Relaxed crystal structures

CaPa2As4 (I-42d), relaxed in r2SCAN:
{"group": "I-42d", "cell": {"a": 8.651, "c": 8.613}, "sites": [["Ca", "4a", 0, 0, 0], ["Pa", "8d", 0.6352, 0.25, 0.125], ["As", "16e", 0.9214, 0.1669, 0.3066]]}

CaPa2As4 (Cc), no spin, relaxed in r2SCAN:
{"group": "Cc", "cell": {"a": 8.674, "b": 12.136, "c": 7.487, "beta": 125.08}, "sites": [["Ca", "4a", 0, 0.1928, 0], ["Pa", "4a", 0.1266, 0.4358, 0.7586], ["Pa", "4a", 0.1772, 0.1234, 0.6059], ["As", "4a", 0.1058, 0.3326, 0.3815], ["As", "4a", 0.3422, 0.2464, 0.0068], ["As", "4a", 0.3625, 0.0688, 0.3817], ["As", "4a", 0.4289, 0.4974, 0.2137]]}

Pa2ZnAs4 (I-42d), relaxed in r2SCAN:
{"group": "I-42d", "cell": {"a": 8.265, "c": 9.085}, "sites": [["Zn", "4a", 0, 0, 0], ["Pa", "8d", 0.6391, 0.25, 0.125], ["As", "16e", 0.9259, 0.1933, 0.3092]]}

RaZn2As2 (I4/mmm), relaxed in r2SCAN:
{"group": "I4/mmm", "cell": {"a": 4.159, "c": 13.86}, "sites": [["Ra", "2a", 0, 0, 0], ["Zn", "4d", 0, 0.5, 0.25], ["As", "4e", 0, 0, 0.3583]]}

Li2CaAs2 (I4/mmm), relaxed in r2SCANh:
{"group": "I4/mmm", "cell": {"a": 4.185, "c": 10.881}, "sites": [["Ca", "2a", 0, 0, 0], ["Li", "4d", 0, 0.5, 0.25], ["As", "4e", 0, 0, 0.3864]]}
